Relaxed structures from a DFT study of N2 adsorbed on amorphous Si3N4 with 4.3 NH2 and 4.3 NH per nm²

They can include metastable forms and reference structures, such as a clean host or a free molecule. Learned potentials proposed many of the starting structures, and made any amorphous part.

A slab (H28N48Si31), relaxed in r2SCAN+rVV10 with the first 39 atoms held:
107
Lattice="10.7284 0 0 0.5929 10.8538 0 0 0 26" pbc="T T F"
H 2.188 4.547 5
H 5.754 2.33 5.18
H 10.494 4.261 5.169
H 3.997 7.335 5.398
H 6.981 8.052 5.417
H 3.483 2.948 5.589
H 6.258 10.457 5.727
H 5.228 4.859 5.786
Si 1.007 4.577 5.898
H 1.956 8.568 6.009
H 10.335 1.802 6.179
N 3.734 6.919 6.282
Si 5.192 1.868 6.478
N 3.711 2.662 6.536
N 8.811 6.255 6.483
H 2.967 10.382 6.474
N 5.474 0.144 6.553
H 8.732 0.884 6.606
H 11.187 8.916 6.608
N 0.959 6.191 6.706
Si 7.428 7.49 6.714
N 8.138 0.096 6.828
Si 4.791 5.75 6.882
Si 2.231 7.385 6.867
N 10.335 8.554 7.019
N 1.193 3.546 7.276
Si 10.277 6.88 7.401
N 3.258 10.443 7.433
Si 10.619 2.415 7.501
N 6.178 6.616 7.522
Si 6.697 0.455 7.707
N 6.376 2.136 7.84
Si 2.889 3.427 7.774
Si 9.291 9.658 7.783
Si 8.696 4.95 7.914
N 7.897 8.588 7.904
N 9.094 3.269 7.985
N 3.942 4.813 8.137
N 2.371 7.853 8.543
Si 2.26 0.795 8.616
N 0.538 1.137 8.563
Si 3.485 9.261 8.629
Si 7.497 3.029 8.838
N 9.803 5.959 8.787
N 7.274 4.74 8.892
N 3.077 2.26 8.995
N 4.979 8.626 9
Si 6.638 8.916 9.039
Si 6.424 6.199 9.216
N 7.1 10.53 9.342
N 9.643 10.52 9.317
Si 3.917 5.1 9.822
N 3.424 10.559 9.807
Si 10.523 0.269 9.9
Si 1.961 7.07 10.101
N 7.04 7.588 10.096
N 5.013 6.285 10.248
N 2.29 5.348 10.265
N 7.789 2.458 10.459
Si 10.039 5.742 10.45
Si 8.421 10.34 10.51
Si 3.652 2.449 10.619
N 4.631 3.794 10.595
Si 4.698 7.945 10.614
N 0.962 9.683 10.613
N 10.53 4.113 10.833
N 11.107 7.057 10.758
N 3.032 7.994 11.141
N 4.739 1.27 11.238
N 10.479 1.354 11.273
Si 9.435 2.774 11.278
Si 4.376 10.707 11.261
Si 1.47 4.262 11.397
Si 10.634 8.576 11.423
N 8.954 8.866 11.381
Si 6.446 1.778 11.54
H 5.078 4.026 11.475
N 8.729 6.024 11.515
Si 7.916 7.507 11.544
N 2.223 2.694 11.577
N 5.263 9.279 11.584
Si 2.144 9.367 11.838
N 7.379 0.392 11.899
Si 1.27 1.4 12.227
H 8.582 5.323 12.232
N 2.943 10.831 12.317
H 5.748 9.114 12.46
H 7.789 10.652 12.695
N 6.191 2.86 12.838
N 9.004 3.196 12.912
N 0.86 8.811 12.877
N 1.617 4.977 12.955
N 7.022 7.625 13.031
H 1.295 5.927 13.069
H 6.912 3.466 13.195
H 6.37 6.875 13.229
H 8.576 2.431 13.423
H 5.359 2.8 13.4
H 9.847 3.444 13.421
H 0.969 8.138 13.621
H 1.365 4.4 13.746
N 0.796 1.841 13.834
H 7.602 7.771 13.847
H 10.726 1.327 14.184
H 1.552 1.728 14.499
N 9.083 9.653 14.928
N 9.483 10.669 14.945

A slab (H28N48Si31), relaxed in r2SCAN+rVV10 with the first 39 atoms held:
107
Lattice="10.7284 0 0 0.5929 10.8538 0 0 0 26" pbc="T T F"
H 2.188 4.547 5
H 5.754 2.33 5.18
H 10.494 4.261 5.169
H 3.997 7.335 5.398
H 6.981 8.052 5.417
H 3.483 2.948 5.589
H 6.258 10.457 5.727
H 5.228 4.859 5.786
Si 1.007 4.577 5.898
H 1.956 8.568 6.009
H 10.335 1.802 6.179
N 3.734 6.919 6.282
Si 5.192 1.868 6.478
N 3.711 2.662 6.536
N 8.811 6.255 6.483
H 2.967 10.382 6.474
N 5.474 0.144 6.553
H 8.732 0.884 6.606
H 11.187 8.916 6.608
N 0.959 6.191 6.706
Si 7.428 7.49 6.714
N 8.138 0.096 6.828
Si 4.791 5.75 6.882
Si 2.231 7.385 6.867
N 10.335 8.554 7.019
N 1.193 3.546 7.276
Si 10.277 6.88 7.401
N 3.258 10.443 7.433
Si 10.619 2.415 7.501
N 6.178 6.616 7.522
Si 6.697 0.455 7.707
N 6.376 2.136 7.84
Si 2.889 3.427 7.774
Si 9.291 9.658 7.783
Si 8.696 4.95 7.914
N 7.897 8.588 7.904
N 9.094 3.269 7.985
N 3.942 4.813 8.137
N 2.371 7.853 8.543
Si 2.262 0.795 8.616
N 0.54 1.138 8.561
Si 3.486 9.26 8.629
Si 7.496 3.029 8.837
N 9.801 5.962 8.787
N 7.274 4.741 8.893
N 3.076 2.262 8.998
N 4.979 8.625 8.998
Si 6.638 8.917 9.039
Si 6.423 6.2 9.216
N 7.102 10.531 9.343
N 9.646 10.523 9.313
Si 3.917 5.098 9.823
N 3.427 10.559 9.807
Si 10.526 0.268 9.896
Si 1.964 7.068 10.101
N 7.034 7.59 10.101
N 5.012 6.283 10.248
N 2.292 5.345 10.268
Si 10.037 5.743 10.449
N 7.787 2.458 10.457
Si 8.426 10.339 10.507
Si 3.653 2.449 10.623
N 4.632 3.793 10.598
Si 4.702 7.944 10.616
N 0.966 9.682 10.608
N 10.526 4.11 10.821
N 11.11 7.054 10.76
N 3.034 7.994 11.141
N 4.741 1.268 11.239
N 10.481 1.355 11.269
Si 9.434 2.773 11.271
Si 4.378 10.705 11.261
Si 1.462 4.262 11.393
Si 10.639 8.577 11.419
N 8.963 8.864 11.366
Si 6.449 1.772 11.538
H 5.085 4.023 11.476
N 8.729 6.026 11.515
Si 7.921 7.513 11.543
N 2.224 2.698 11.585
N 5.26 9.278 11.587
Si 2.146 9.367 11.837
N 7.385 0.388 11.897
Si 1.269 1.398 12.226
H 8.576 5.322 12.229
N 2.944 10.832 12.315
H 5.782 9.124 12.444
H 7.844 10.665 12.715
N 6.19 2.857 12.835
N 9.005 3.197 12.906
N 0.859 8.815 12.875
N 1.573 4.977 12.955
N 7.05 7.663 13.037
H 1.197 5.908 13.066
H 6.913 3.455 13.202
H 6.386 6.935 13.27
H 8.575 2.43 13.413
H 5.378 2.753 13.419
H 9.852 3.433 13.415
H 0.969 8.145 13.621
H 1.328 4.385 13.738
N 0.784 1.826 13.834
H 7.647 7.82 13.839
H 10.74 1.267 14.176
N 4.742 5.542 14.335
H 1.545 1.728 14.497
N 4.114 4.878 14.933

A slab (H28N48Si31), relaxed in r2SCAN+rVV10 with the first 39 atoms held:
107
Lattice="10.7284 0 0 0.5929 10.8538 0 0 0 26" pbc="T T F"
H 2.188 4.547 5
H 5.754 2.33 5.18
H 10.494 4.261 5.169
H 3.997 7.335 5.398
H 6.981 8.052 5.417
H 3.483 2.948 5.589
H 6.258 10.457 5.727
H 5.228 4.859 5.786
Si 1.007 4.577 5.898
H 1.956 8.568 6.009
H 10.335 1.802 6.179
N 3.734 6.919 6.282
Si 5.192 1.868 6.478
N 3.711 2.662 6.536
N 8.811 6.255 6.483
H 2.967 10.382 6.474
N 5.474 0.144 6.553
H 8.732 0.884 6.606
H 11.187 8.916 6.608
N 0.959 6.191 6.706
Si 7.428 7.49 6.714
N 8.138 0.096 6.828
Si 4.791 5.75 6.882
Si 2.231 7.385 6.867
N 10.335 8.554 7.019
N 1.193 3.546 7.276
Si 10.277 6.88 7.401
N 3.258 10.443 7.433
Si 10.619 2.415 7.501
N 6.178 6.616 7.522
Si 6.697 0.455 7.707
N 6.376 2.136 7.84
Si 2.889 3.427 7.774
Si 9.291 9.658 7.783
Si 8.696 4.95 7.914
N 7.897 8.588 7.904
N 9.094 3.269 7.985
N 3.942 4.813 8.137
N 2.371 7.853 8.543
Si 2.263 0.795 8.616
N 0.541 1.138 8.561
Si 3.485 9.26 8.629
Si 7.495 3.029 8.838
N 9.801 5.962 8.786
N 7.274 4.741 8.892
N 3.077 2.262 8.998
N 4.979 8.624 8.999
Si 6.638 8.918 9.039
Si 6.423 6.199 9.216
N 7.101 10.531 9.343
N 9.645 10.523 9.312
Si 3.916 5.096 9.823
N 3.428 10.559 9.807
Si 10.525 0.268 9.895
Si 1.964 7.067 10.102
N 7.032 7.591 10.101
N 5.011 6.282 10.248
N 2.291 5.344 10.27
Si 10.039 5.742 10.447
N 7.785 2.459 10.457
Si 8.425 10.34 10.507
Si 3.652 2.446 10.623
N 4.631 3.791 10.598
Si 4.702 7.943 10.615
N 0.967 9.681 10.606
N 10.526 4.109 10.817
N 11.11 7.053 10.76
N 3.034 7.994 11.14
N 4.74 1.267 11.24
N 10.478 1.355 11.268
Si 9.432 2.773 11.27
Si 4.378 10.704 11.264
Si 1.46 4.256 11.391
Si 10.639 8.577 11.418
N 8.963 8.864 11.364
Si 6.447 1.773 11.543
H 5.078 4.032 11.476
N 8.729 6.024 11.512
Si 7.925 7.511 11.54
N 2.222 2.692 11.583
N 5.258 9.274 11.592
Si 2.144 9.367 11.836
N 7.384 0.388 11.896
Si 1.266 1.394 12.226
H 8.582 5.321 12.228
N 2.944 10.83 12.316
H 5.795 9.125 12.44
H 7.855 10.672 12.721
N 6.196 2.841 12.853
N 9.004 3.211 12.901
N 0.857 8.817 12.872
N 1.57 4.955 12.962
N 7.059 7.66 13.039
H 1.166 5.871 13.095
H 6.889 3.494 13.181
H 6.406 6.924 13.277
H 8.549 2.466 13.418
H 5.34 2.818 13.38
H 9.849 3.446 13.414
H 0.964 8.159 13.63
H 1.348 4.341 13.734
N 0.774 1.806 13.836
H 7.66 7.826 13.836
H 10.697 1.276 14.146
N 4.164 6.71 14.254
H 1.515 1.652 14.51
N 3.287 7.193 14.691

A slab (H28N48Si31), relaxed in r2SCAN+rVV10 with the first 39 atoms held:
107
Lattice="10.7284 0 0 0.5929 10.8538 0 0 0 26" pbc="T T F"
H 2.188 4.547 5
H 5.754 2.33 5.18
H 10.494 4.261 5.169
H 3.997 7.335 5.398
H 6.981 8.052 5.417
H 3.483 2.948 5.589
H 6.258 10.457 5.727
H 5.228 4.859 5.786
Si 1.007 4.577 5.898
H 1.956 8.568 6.009
H 10.335 1.802 6.179
N 3.734 6.919 6.282
Si 5.192 1.868 6.478
N 3.711 2.662 6.536
N 8.811 6.255 6.483
H 2.967 10.382 6.474
N 5.474 0.144 6.553
H 8.732 0.884 6.606
H 11.187 8.916 6.608
N 0.959 6.191 6.706
Si 7.428 7.49 6.714
N 8.138 0.096 6.828
Si 4.791 5.75 6.882
Si 2.231 7.385 6.867
N 10.335 8.554 7.019
N 1.193 3.546 7.276
Si 10.277 6.88 7.401
N 3.258 10.443 7.433
Si 10.619 2.415 7.501
N 6.178 6.616 7.522
Si 6.697 0.455 7.707
N 6.376 2.136 7.84
Si 2.889 3.427 7.774
Si 9.291 9.658 7.783
Si 8.696 4.95 7.914
N 7.897 8.588 7.904
N 9.094 3.269 7.985
N 3.942 4.813 8.137
N 2.371 7.853 8.543
Si 2.262 0.795 8.616
N 0.54 1.138 8.561
Si 3.486 9.26 8.629
Si 7.496 3.029 8.837
N 9.801 5.962 8.787
N 7.274 4.741 8.893
N 3.076 2.262 8.998
N 4.979 8.625 8.999
Si 6.638 8.917 9.039
Si 6.423 6.2 9.216
N 7.103 10.531 9.343
N 9.646 10.523 9.313
Si 3.918 5.097 9.823
N 3.427 10.559 9.807
Si 10.527 0.267 9.896
Si 1.964 7.068 10.101
N 7.034 7.59 10.101
N 5.012 6.283 10.248
N 2.292 5.345 10.268
Si 10.037 5.742 10.448
N 7.787 2.457 10.457
Si 8.427 10.338 10.507
Si 3.653 2.449 10.623
N 4.633 3.793 10.598
Si 4.702 7.944 10.616
N 0.966 9.682 10.608
N 10.525 4.11 10.82
N 11.11 7.053 10.76
N 3.034 7.994 11.141
N 4.741 1.268 11.238
N 10.481 1.354 11.269
Si 9.434 2.772 11.271
Si 4.378 10.705 11.261
Si 1.461 4.261 11.392
Si 10.639 8.576 11.419
N 8.963 8.864 11.366
Si 6.45 1.771 11.538
H 5.087 4.023 11.475
N 8.728 6.025 11.515
Si 7.922 7.512 11.543
N 2.224 2.699 11.586
N 5.26 9.277 11.588
Si 2.146 9.367 11.837
N 7.386 0.387 11.897
Si 1.27 1.399 12.226
H 8.577 5.322 12.23
N 2.944 10.832 12.315
H 5.783 9.124 12.444
H 7.845 10.664 12.715
N 6.191 2.854 12.835
N 9.005 3.197 12.905
N 0.86 8.814 12.874
N 1.568 4.978 12.955
N 7.053 7.664 13.038
H 1.189 5.908 13.064
H 6.912 3.456 13.201
H 6.39 6.936 13.274
H 8.572 2.431 13.412
H 5.378 2.752 13.418
H 9.852 3.43 13.415
H 0.97 8.143 13.621
H 1.322 4.386 13.737
N 0.785 1.828 13.834
H 7.65 7.827 13.838
H 10.744 1.266 14.179
N 4.742 5.524 14.299
H 1.548 1.736 14.496
N 4.112 4.844 14.876
